Relaxed surfaces of WNiB2 (Pnma)

Miller indices refer to the conventional cell with roughly a = 5.9 Å, b = 3.0 Å, c = 8.1 Å. A slab's termination, or an adsorbate's site, needn't be the most stable one. Unless it was free, the lattice is the bulk crystal's, which may come from another functional.

A (001) slab (16 B, 8 Ni and 8 W atoms), relaxed in r2SCAN:
32
Lattice="3.0531 0 0 0 5.9978 0 0 0 29.3515" pbc="T T F"
B 2.29 2.086 7.429
Ni 2.29 0.033 7.704
B 0.763 1.393 7.825
W 0.763 3.666 7.891
B 2.29 4.606 9.336
Ni 0.763 0.035 9.611
W 2.29 2.172 9.794
B 0.763 4.053 10.094
B 0.763 1.034 11.328
W 2.29 5.234 11.669
Ni 0.763 3.015 11.755
B 2.29 1.562 12.087
B 0.763 4.422 13.306
Ni 2.29 2.974 13.627
W 0.763 0.751 13.691
B 2.29 4.949 14.042
B 2.29 1.95 15.309
W 0.763 3.75 15.66
Ni 2.29 5.973 15.725
B 0.763 1.423 16.045
B 2.29 4.561 17.265
Ni 0.763 0.016 17.597
W 2.29 2.235 17.682
B 0.763 4.033 18.023
B 0.763 1.054 19.257
W 2.29 5.171 19.558
Ni 0.763 3.034 19.74
B 2.29 1.607 20.016
W 0.763 0.668 21.461
B 0.763 4.392 21.526
Ni 2.29 3.032 21.648
B 2.29 5.085 21.923

A (001) slab (16 B, 8 Ni and 8 W atoms), relaxed in r2SCAN:
32
Lattice="3.0531 0 0 0 5.9978 0 0 0 29.3648" pbc="T T F"
B 0.763 3.305 7.457
B 2.29 3.981 7.653
Ni 0.763 5.381 7.701
W 2.29 1.709 7.874
B 0.763 0.942 9.394
Ni 0.763 3.074 9.585
W 2.29 5.29 9.849
B 2.29 1.607 10.089
B 0.763 4.418 11.33
Ni 2.29 2.982 11.582
W 0.763 0.801 11.755
B 2.29 4.936 12.105
B 2.29 1.965 13.311
W 0.763 3.759 13.675
Ni 2.29 5.988 13.751
B 0.763 1.435 14.075
B 2.29 4.563 15.29
Ni 0.763 0.01 15.614
W 2.29 2.239 15.69
B 0.763 4.033 16.054
B 0.763 1.062 17.26
W 2.29 5.197 17.61
Ni 0.763 3.016 17.783
B 2.29 1.58 18.035
B 0.763 4.391 19.276
W 0.763 0.708 19.516
Ni 2.29 2.923 19.78
B 2.29 5.055 19.971
W 0.763 4.289 21.491
Ni 2.29 0.617 21.664
B 0.763 2.017 21.712
B 2.29 2.692 21.908

A (210) slab (40 B, 20 Ni and 20 W atoms), relaxed in r2SCAN:
80
Lattice="7.9364 0 0 0 8.5592 0 0 0 24.3343" pbc="T T F"
Ni 4.909 2.582 7.385
Ni 6.996 6.862 7.385
B 7.296 0.281 7.479
B 4.609 4.561 7.479
B 1.173 4.228 7.725
B 2.795 8.508 7.725
B 6.626 1.807 7.845
B 5.278 6.087 7.845
W 6.876 4.175 8.032
W 5.028 8.454 8.032
W 0.978 1.942 8.12
W 2.99 6.222 8.12
B 3.335 1.51 8.201
B 0.634 5.789 8.201
Ni 2.977 3.626 8.274
Ni 0.991 7.906 8.274
Ni 7.073 0.473 9.549
Ni 4.831 4.752 9.549
B 7.296 2.526 9.551
B 4.609 6.806 9.551
B 2.626 2.276 9.75
B 1.343 6.556 9.75
W 4.949 2.079 9.959
W 6.956 6.359 9.959
W 1.05 4.237 10.06
W 2.918 8.516 10.06
B 6.567 4.025 10.22
B 5.338 8.305 10.22
B 3.327 3.746 10.486
B 0.641 8.026 10.486
Ni 0.951 1.589 10.609
Ni 3.017 5.869 10.609
Ni 6.987 2.661 11.624
Ni 4.918 6.94 11.624
B 4.592 0.47 11.66
B 7.312 4.75 11.66
B 1.35 0.168 11.978
B 2.618 4.448 11.978
W 2.994 2.106 12.169
W 4.943 4.275 12.165
W 0.974 6.385 12.169
W 6.962 8.555 12.165
B 5.319 1.934 12.356
B 6.586 6.213 12.356
B 0.624 1.631 12.674
Ni 0.95 3.72 12.711
B 3.344 5.911 12.674
Ni 3.019 8 12.711
Ni 4.92 0.512 13.725
Ni 6.985 4.792 13.725
B 4.61 2.635 13.849
B 7.295 6.914 13.849
B 1.37 2.356 14.114
B 2.599 6.635 14.114
W 6.886 2.144 14.274
W 5.018 6.424 14.274
W 0.981 0.022 14.376
W 2.987 4.302 14.376
B 5.311 4.105 14.584
B 6.594 8.385 14.584
Ni 3.105 1.629 14.786
B 0.641 3.855 14.784
Ni 0.863 5.908 14.786
B 3.327 8.134 14.784
B 7.303 0.592 16.134
Ni 4.959 2.755 16.061
B 4.602 4.871 16.134
Ni 6.945 7.035 16.061
W 4.947 0.159 16.214
W 6.958 4.439 16.214
W 1.06 2.206 16.302
W 2.908 6.486 16.302
B 2.658 0.295 16.489
B 1.31 4.574 16.489
B 6.763 2.153 16.609
B 5.142 6.433 16.609
B 3.327 1.82 16.855
Ni 3.027 3.799 16.949
B 0.641 6.1 16.855
Ni 0.941 8.079 16.949

A (101) slab (24 B, 12 Ni and 12 W atoms), relaxed in r2SCAN:
48
Lattice="3.0531 0 0 0 9.9479 0 0 0 27.9962" pbc="T T F"
Ni 2.29 3.83 7.418
Ni 0.763 8.835 7.413
B 0.763 0.952 7.696
B 2.29 1.777 7.686
B 0.763 4.98 8.244
W 2.29 6.727 8.155
W 2.29 0.085 9.194
W 0.763 2.644 9.205
B 2.29 4.673 9.186
B 0.763 8.042 9.223
B 2.29 7.793 10.127
W 0.763 5.964 10.465
B 0.763 0.913 10.846
B 2.29 1.817 10.837
Ni 2.29 3.9 11.011
Ni 0.763 8.899 11.051
Ni 0.763 2.424 12.18
Ni 2.29 7.381 12.161
B 0.763 4.508 12.372
B 2.29 5.418 12.352
W 2.29 0.334 12.788
B 0.763 8.501 13.122
B 0.763 1.708 14.012
W 2.29 3.721 13.992
W 0.763 6.227 14.004
B 2.29 8.24 13.985
B 2.29 1.447 14.875
W 0.763 9.614 15.208
B 0.763 4.53 15.645
B 2.29 5.44 15.624
Ni 0.763 2.566 15.835
Ni 2.29 7.524 15.817
Ni 2.29 1.049 16.946
Ni 0.763 6.048 16.985
B 0.763 8.131 17.16
B 2.29 9.035 17.151
W 2.29 3.984 17.531
B 0.763 2.155 17.869
B 2.29 1.906 18.773
B 0.763 5.275 18.81
W 2.29 7.304 18.791
W 0.763 9.863 18.802
W 0.763 3.221 19.841
B 2.29 4.968 19.752
B 0.763 8.171 20.31
B 2.29 8.996 20.3
Ni 2.29 1.113 20.583
Ni 0.763 6.118 20.578

A (112) slab (40 B, 20 Ni and 20 W atoms), relaxed in r2SCAN:
80
Lattice="6.7302 0 0 2.7701 9.6229 0 0 0 25.5852" pbc="T T F"
B 3.257 1.258 7.5
B 8.768 9.132 7.875
B 1.615 4.274 7.964
B 5.101 6.7 7.96
W 1.145 1.109 8.142
Ni 5.115 1.191 8.188
Ni 5.996 3.422 8.173
Ni 2.98 5.786 8.235
W 6.425 8.617 8.2
Ni 3.771 8.177 8.265
B 8.492 7.548 8.459
B 4.862 5.058 8.556
W 3.325 3.191 8.675
W 7.003 5.83 8.676
B 3.188 0.955 9.227
B 0.956 3.212 9.158
B 6.386 2.082 9.659
B 4.712 9.35 9.664
B 7.443 7.623 10.031
B 3.737 5.093 10.088
W 5.037 6.991 10.343
W 9.163 9.406 10.295
Ni 2.472 6.759 10.432
Ni 1.76 4.435 10.512
Ni 4.452 1.904 10.572
Ni 6.486 9.211 10.662
W 5.775 4.214 10.754
W 1.751 1.801 10.874
B 7.205 6.082 10.907
B 3.511 3.582 11.053
B 6.199 1.794 11.45
B 4.487 9.093 11.384
B 3.343 7.836 11.86
B 4.996 0.544 12.009
B 6.032 6.017 12.249
B 2.316 3.57 12.408
W 3.729 5.446 12.479
W 7.8 7.829 12.497
Ni 2.986 0.403 12.757
Ni 7.041 2.899 12.826
Ni 7.804 5.185 12.759
Ni 5.129 7.681 12.828
W 0.316 0.255 13.088
W 4.386 2.638 13.107
B 5.799 4.514 13.177
B 2.083 2.067 13.336
B 3.12 7.541 13.576
B 4.772 0.248 13.725
B 1.917 6.29 14.135
B 6.398 8.614 14.201
B 4.604 4.502 14.533
B 0.91 2.003 14.678
W 6.364 6.283 14.711
W 2.34 3.87 14.831
Ni 4.4 8.496 14.923
Ni 3.663 6.18 15.013
Ni 6.355 3.649 15.073
W 3.079 1.094 15.242
Ni 5.644 1.325 15.153
W 8.452 8.301 15.29
B 4.379 2.991 15.497
B 0.672 0.461 15.554
B 1.729 6.002 15.926
B 6.173 8.357 15.921
B 7.159 4.872 16.428
B 4.927 7.129 16.358
W 1.112 2.254 16.909
W 4.791 4.893 16.91
B 3.253 3.026 17.029
B 6.354 0.536 17.126
Ni 7.114 9.53 17.321
Ni 5.136 2.298 17.35
Ni 2.12 4.663 17.412
Ni 3.001 6.893 17.397
W 6.97 6.975 17.443
W 4.46 9.09 17.386
B 3.014 1.385 17.625
B 6.501 3.81 17.621
B 8.848 8.575 17.71
B 4.859 6.826 18.085
